Relaxed surfaces of InOCl (Pmmn)

Miller indices refer to the conventional cell with roughly a = 4.1 Å, b = 3.5 Å, c = 8.0 Å. A slab's termination, or an adsorbate's site, needn't be the most stable one. Unless it was free, the lattice is the bulk crystal's, which may come from another functional.

A (001) slab (4 Cl, 4 In and 4 O atoms), relaxed in r2SCAN+rVV10:
12
Lattice="3.5329 0 0 0 4.0772 0 0 0 27.9934" pbc="T T F"
Cl 0.883 1.019 7.159
In 2.65 1.019 8.962
O 2.65 3.058 9.587
O 0.883 1.019 10.328
In 0.883 3.058 10.953
Cl 2.65 3.058 12.752
Cl 0.883 1.019 15.241
In 2.65 1.019 17.041
O 2.65 3.058 17.666
O 0.883 1.019 18.406
In 0.883 3.058 19.032
Cl 2.65 3.058 20.835

A (001) slab (6 Cl, 6 In and 6 O atoms), relaxed in r2SCAN+rVV10 with the first 6 atoms held:
18
Lattice="3.5329 0 0 0 4.0772 0 0 0 36.0582" pbc="T T F"
Cl 0.883 1.019 15.235
In 2.65 1.019 17.035
O 2.65 3.058 17.659
O 0.883 1.019 18.4
In 0.883 3.058 19.024
Cl 2.65 3.058 20.823
Cl 0.883 1.019 7.159
In 2.65 1.019 8.962
O 2.65 3.058 9.587
O 0.883 1.019 10.328
In 0.883 3.058 10.953
Cl 2.65 3.058 12.752
Cl 0.883 1.019 23.306
In 2.65 1.019 25.106
O 2.65 3.058 25.73
O 0.883 1.019 26.471
In 0.883 3.058 27.096
Cl 2.65 3.058 28.899
